Relaxed point defects in Nb2Mo2O11 (Pmn21)

Each is one defect in a periodic cell, named by the atoms that it adds and removes. Nearby atoms may have rearranged, and its site needn't be the most stable one. Unless it was free, the lattice is the bulk crystal's, which may come from another functional.

One O vacancy (Mo20Nb20O109, net moment 0.3 μB), relaxed in r2SCAN:
149
Lattice="0 3.9748 -7.7427 0 -3.9748 -11.614 -27.5358 0 0" pbc="T T T"
O -15.62 -0.039 -19.074
O -11.957 -0.036 -19.074
Mo -25.721 -0.251 -18.852
Nb -19.353 -0.15 -17.276
Nb -8.227 -0.149 -17.274
O -21.511 0.14 -17.282
O -17.468 0.068 -17.258
O -6.08 0.152 -17.275
O -13.793 0.062 -17.198
O -10.115 0.065 -17.245
O -1.85 0.233 -17.159
O -25.683 0.011 -17.134
Mo -15.632 -0.261 -16.922
Mo -11.95 -0.261 -16.922
O -21.927 -1.818 -15.34
O -5.594 -1.822 -15.345
O -19.806 0.089 -15.337
O -7.754 0.087 -15.338
O -23.815 0.151 -15.291
O -3.721 0.175 -15.344
O -0.067 0.2 -15.283
Nb -21.982 0.389 -15.341
Nb -5.577 0.392 -15.343
O -15.669 -0.037 -15.202
O -11.923 -0.039 -15.202
O -25.721 -1.795 -15.075
O -1.904 -1.781 -15.079
Mo -25.713 0.13 -14.967
Mo -1.858 0.474 -14.973
O -19.383 -1.929 -13.4
O -8.205 -1.927 -13.413
Nb -19.358 -0.15 -13.402
Nb -8.226 -0.15 -13.409
O -21.511 0.138 -13.394
O -13.791 0.063 -13.371
O -6.063 0.138 -13.401
O -17.473 0.062 -13.324
O -10.111 0.065 -13.34
O -15.621 -1.973 -13.206
O -11.961 -1.972 -13.205
O -25.705 0.194 -13.237
O -1.868 0.24 -13.247
O -15.622 2.001 -13.206
O -11.96 2.002 -13.206
Mo -15.626 -0.261 -13.051
Mo -11.956 -0.26 -13.052
O -19.862 -3.897 -11.467
O -7.738 -3.874 -11.469
Nb -22.008 -3.61 -11.466
Nb -5.593 -3.606 -11.468
O -21.953 -1.832 -11.476
O -5.552 -1.826 -11.476
O -19.874 0.102 -11.465
O -7.728 0.077 -11.467
Nb -22.02 0.347 -11.471
Nb -5.599 0.374 -11.466
O -22.073 2.121 -11.481
O -5.62 2.147 -11.474
O -3.695 -3.869 -11.41
O -27.444 -3.651 -11.37
O -23.952 -3.686 -11.419
O -27.466 -0.018 -11.421
O -23.947 0.011 -11.419
O -3.682 0.202 -11.365
O -1.907 -1.819 -11.303
O -15.615 -0.038 -11.331
O -11.963 -0.037 -11.332
O -1.739 2.134 -11.271
O -25.744 2.23 -11.175
Mo -1.872 -3.534 -11.134
Mo -1.847 0.425 -11.126
Mo -25.729 0.508 -11.095
O -19.383 -1.923 -9.547
O -8.214 -1.926 -9.535
Nb -19.359 -0.146 -9.538
Nb -8.23 -0.15 -9.527
O -17.471 0.063 -9.509
O -13.793 0.063 -9.461
O -10.117 0.07 -9.502
O -6.08 0.138 -9.531
O -21.521 0.151 -9.537
O -19.375 2.047 -9.534
O -8.207 2.049 -9.54
O -25.715 0.139 -9.393
O -1.799 0.201 -9.408
O -15.624 -1.972 -9.333
O -11.96 -1.972 -9.333
O -15.624 2.002 -9.335
O -11.961 2.003 -9.332
Mo -15.632 -0.26 -9.181
Mo -11.953 -0.26 -9.179
O -21.936 -1.797 -7.602
O -5.61 -1.801 -7.593
O -23.85 0.103 -7.559
O -19.83 0.103 -7.601
O -7.756 0.086 -7.595
O -3.703 0.242 -7.602
Nb -21.991 0.373 -7.597
Nb -5.581 0.386 -7.6
O -22.049 2.172 -7.597
O -5.652 2.166 -7.601
O -15.654 -0.036 -7.461
O -11.931 -0.037 -7.458
O -0.024 0.073 -7.487
O -25.689 -1.911 -7.398
O -1.917 -1.766 -7.362
O -25.74 2.007 -7.409
O -1.739 2.185 -7.425
Mo -25.706 -0.129 -7.233
Mo -1.842 0.452 -7.24
O -19.376 -1.927 -5.672
O -8.2 -1.929 -5.66
Nb -19.352 -0.151 -5.665
Nb -8.221 -0.151 -5.662
O -21.501 0.144 -5.659
O -6.064 0.144 -5.66
O -19.375 2.048 -5.661
O -8.205 2.049 -5.668
O -17.469 0.066 -5.614
O -13.792 0.061 -5.61
O -10.108 0.063 -5.608
O -25.678 0.064 -5.509
O -1.909 0.278 -5.516
O -15.624 2.002 -5.461
O -11.96 2.002 -5.463
Mo -15.627 -0.262 -5.309
Mo -11.95 -0.261 -5.309
O -19.836 0.068 -3.72
O -7.736 0.09 -3.723
O -3.698 0.115 -3.655
O -23.861 0.212 -3.673
O -0.033 0.233 -3.719
Nb -21.98 0.385 -3.725
Nb -5.578 0.379 -3.726
O -15.644 -0.039 -3.589
O -11.942 -0.038 -3.589
Mo -25.718 0.386 -3.352
Mo -1.855 0.474 -3.363
Nb -19.355 -0.151 -1.784
Nb -8.226 -0.148 -1.793
O -21.52 0.126 -1.783
O -6.071 0.143 -1.787
O -17.471 0.067 -1.729
O -13.791 0.063 -1.746
O -10.113 0.066 -1.739
O -25.722 0.205 -1.625
O -1.809 0.199 -1.641
Mo -15.625 -0.261 -1.437
Mo -11.954 -0.26 -1.437
